Relaxed structures: P2SSe2

In P2SSe2, a fraction x of the P atoms was replaced by Sb. Every composition used one cell of 10 atoms with 4 of these sites, and the atoms and the lattice relaxed.

P2SSe2 (C2/m), relaxed in rVV10 (our DFT code):
{"group": "C2/m", "cell": {"a": 13.552, "b": 3.595, "c": 9.402, "beta": 95.39}, "sites": [["P", "4i", 0.0994, 0, 0.4089], ["P", "4i", 0.2102, 0.5, 0.13], ["S", "4i", 0.1465, 0, 0.9527], ["Se", "4i", 0.0179, 0.5, 0.2729], ["Se", "4i", 0.24, 0.5, 0.6737]]}

SbP3S2Se4 (Cm), relaxed in LDA (VASP):
{"group": "Cm", "cell": {"a": 13.184, "b": 3.597, "c": 8.901, "beta": 95.41}, "sites": [["P", "2a", 0.111, 0, 0.4209], ["P", "2a", 0.2081, 0.5, 0.1249], ["P", "2a", 0.2884, 0, 0.86], ["S", "2a", 0.1428, 0, 0.9667], ["S", "2a", 0.3528, 0.5, 0.0312], ["Sb", "2a", 0.4022, 0.5, 0.5623], ["Se", "2a", 0.0288, 0.5, 0.2778], ["Se", "2a", 0.2185, 0.5, 0.6721], ["Se", "2a", 0.2695, 0, 0.3277], ["Se", "2a", 0.4779, 0, 0.7564]]}

SbP3S2Se4 (Cm), relaxed in r2SCAN+D3(BJ) (our DFT code):
{"group": "Cm", "cell": {"a": 13.976, "b": 3.608, "c": 9.252, "beta": 94.66}, "sites": [["P", "2a", 0.1029, 0, 0.402], ["P", "2a", 0.2116, 0.5, 0.1239], ["P", "2a", 0.2886, 0, 0.8671], ["S", "2a", 0.1524, 0, 0.9608], ["S", "2a", 0.348, 0.5, 0.0452], ["Sb", "2a", 0.4033, 0.5, 0.5734], ["Se", "2a", 0.0262, 0.5, 0.2688], ["Se", "2a", 0.2323, 0.5, 0.6859], ["Se", "2a", 0.2542, 0, 0.3273], ["Se", "2a", 0.4806, 0, 0.7456]]}

SbP3S2Se4 (Cm), relaxed in HSE06+D3(BJ) (VASP):
{"group": "Cm", "cell": {"a": 13.416, "b": 3.552, "c": 8.965, "beta": 95.09}, "sites": [["P", "2a", 0.1037, 0, 0.4081], ["P", "2a", 0.2114, 0.5, 0.1246], ["P", "2a", 0.2884, 0, 0.8628], ["S", "2a", 0.1491, 0, 0.9643], ["S", "2a", 0.3513, 0.5, 0.0403], ["Sb", "2a", 0.4038, 0.5, 0.568], ["Se", "2a", 0.0246, 0.5, 0.2694], ["Se", "2a", 0.2265, 0.5, 0.6807], ["Se", "2a", 0.2599, 0, 0.331], ["Se", "2a", 0.4814, 0, 0.7509]]}

SbPSSe2 (Cm), unstable to distortion according to a learned potential, relaxed in LDA (VASP):
{"group": "Cm", "cell": {"a": 13.145, "b": 3.713, "c": 9.359, "beta": 96.24}, "sites": [["P", "2a", 0.1161, 0, 0.4435], ["P", "2a", 0.2939, 0, 0.8498], ["S", "2a", 0.1366, 0, 0.934], ["S", "2a", 0.3626, 0.5, 0.0047], ["Sb", "2a", 0.1981, 0.5, 0.1197], ["Sb", "2a", 0.3998, 0.5, 0.5647], ["Se", "2a", 0.0267, 0.5, 0.3161], ["Se", "2a", 0.2194, 0.5, 0.6702], ["Se", "2a", 0.2719, 0, 0.3486], ["Se", "2a", 0.475, 0, 0.7489]]}

SbPSSe2 (Cm), unstable to distortion according to a learned potential, relaxed in r2SCAN+D3(BJ) (our DFT code):
{"group": "Cm", "cell": {"a": 14.08, "b": 3.72, "c": 9.68, "beta": 96.93}, "sites": [["P", "2a", 0.1121, 0, 0.4268], ["P", "2a", 0.2925, 0, 0.858], ["S", "2a", 0.1495, 0, 0.9215], ["S", "2a", 0.3529, 0.5, 0.0287], ["Sb", "2a", 0.1971, 0.5, 0.1147], ["Sb", "2a", 0.4007, 0.5, 0.5771], ["Se", "2a", 0.0252, 0.5, 0.3132], ["Se", "2a", 0.2349, 0.5, 0.6804], ["Se", "2a", 0.2559, 0, 0.3384], ["Se", "2a", 0.4792, 0, 0.7411]]}

SbPSSe2 (Cm), unstable to distortion according to a learned potential, relaxed in HSE06+D3(BJ) (VASP):
{"group": "Cm", "cell": {"a": 13.362, "b": 3.666, "c": 9.421, "beta": 96.88}, "sites": [["P", "2a", 0.1071, 0, 0.4304], ["P", "2a", 0.2936, 0, 0.8536], ["S", "2a", 0.1451, 0, 0.9276], ["S", "2a", 0.3614, 0.5, 0.0201], ["Sb", "2a", 0.2008, 0.5, 0.1184], ["Sb", "2a", 0.4019, 0.5, 0.5714], ["Se", "2a", 0.0202, 0.5, 0.3064], ["Se", "2a", 0.2283, 0.5, 0.6778], ["Se", "2a", 0.2609, 0, 0.3501], ["Se", "2a", 0.4807, 0, 0.7441]]}

Sb3PS2Se4 (Cm), unstable to distortion according to a learned potential, relaxed in rVV10 (our DFT code):
{"group": "Cm", "cell": {"a": 14.298, "b": 3.934, "c": 9.741, "beta": 99.12}, "sites": [["P", "2a", 0.2903, 0, 0.8703], ["S", "2a", 0.1497, 0, 0.928], ["S", "2a", 0.3545, 0.5, 0.0248], ["Sb", "2a", 0.1072, 0, 0.4415], ["Sb", "2a", 0.1998, 0.5, 0.1261], ["Sb", "2a", 0.3974, 0.5, 0.5808], ["Se", "2a", 0.0165, 0.5, 0.2774], ["Se", "2a", 0.2302, 0.5, 0.6727], ["Se", "2a", 0.2736, 0, 0.3337], ["Se", "2a", 0.4808, 0, 0.7448]]}

Sb3PS2Se4 (Cm), unstable to distortion according to a learned potential, relaxed in LDA (VASP):
{"group": "Cm", "cell": {"a": 13.632, "b": 3.804, "c": 9.308, "beta": 97.66}, "sites": [["P", "2a", 0.2939, 0, 0.8632], ["S", "2a", 0.1456, 0, 0.9339], ["S", "2a", 0.3592, 0.5, 0.011], ["Sb", "2a", 0.1084, 0, 0.4519], ["Sb", "2a", 0.1999, 0.5, 0.1282], ["Sb", "2a", 0.3957, 0.5, 0.5708], ["Se", "2a", 0.0176, 0.5, 0.2774], ["Se", "2a", 0.2231, 0.5, 0.6743], ["Se", "2a", 0.2813, 0, 0.3407], ["Se", "2a", 0.4752, 0, 0.7487]]}

Sb3PS2Se4 (Cm), unstable to distortion according to a learned potential, relaxed in r2SCAN+D3(BJ) (our DFT code) (doubtful: it relaxed to a cell whose proportions differ from the given one's by over 8%):
{"group": "Cm", "cell": {"a": 15.478, "b": 3.82, "c": 9.297, "beta": 101.98}, "sites": [["P", "2a", 0.2978, 0, 0.8802], ["S", "2a", 0.1633, 0, 0.8933], ["S", "2a", 0.3365, 0.5, 0.0586], ["Sb", "2a", 0.1106, 0, 0.4529], ["Sb", "2a", 0.1861, 0.5, 0.1083], ["Sb", "2a", 0.3994, 0.5, 0.5727], ["Se", "2a", 0.0206, 0.5, 0.2914], ["Se", "2a", 0.2505, 0, 0.3266], ["Se", "2a", 0.2546, 0.5, 0.675], ["Se", "2a", 0.4808, 0, 0.7409]]}

Sb3PS2Se4 (Cm), unstable to distortion according to a learned potential, relaxed in HSE06+D3(BJ) (VASP):
{"group": "Cm", "cell": {"a": 13.901, "b": 3.774, "c": 9.286, "beta": 98.3}, "sites": [["P", "2a", 0.293, 0, 0.8672], ["S", "2a", 0.1504, 0, 0.9244], ["S", "2a", 0.3533, 0.5, 0.0222], ["Sb", "2a", 0.1069, 0, 0.4503], ["Sb", "2a", 0.1974, 0.5, 0.1257], ["Sb", "2a", 0.3984, 0.5, 0.5739], ["Se", "2a", 0.0165, 0.5, 0.2826], ["Se", "2a", 0.2326, 0.5, 0.6727], ["Se", "2a", 0.2719, 0, 0.337], ["Se", "2a", 0.4797, 0, 0.7441]]}

Sb2SSe2 (C2/m), relaxed in LDA (VASP):
{"group": "C2/m", "cell": {"a": 13.569, "b": 3.928, "c": 9.569, "beta": 98.7}, "sites": [["S", "4i", 0.1318, 0, 0.9532], ["Sb", "4i", 0.1075, 0, 0.4466], ["Sb", "4i", 0.194, 0.5, 0.1318], ["Se", "4i", 0.0175, 0.5, 0.2773], ["Se", "4i", 0.221, 0.5, 0.6578]]}

Sb2SSe2 (C2/m), relaxed in HSE06+D3(BJ) (VASP):
{"group": "C2/m", "cell": {"a": 13.703, "b": 3.897, "c": 9.561, "beta": 98.72}, "sites": [["S", "4i", 0.1359, 0, 0.948], ["Sb", "4i", 0.1067, 0, 0.4459], ["Sb", "4i", 0.194, 0.5, 0.1296], ["Se", "4i", 0.0176, 0.5, 0.2833], ["Se", "4i", 0.2273, 0.5, 0.6591]]}
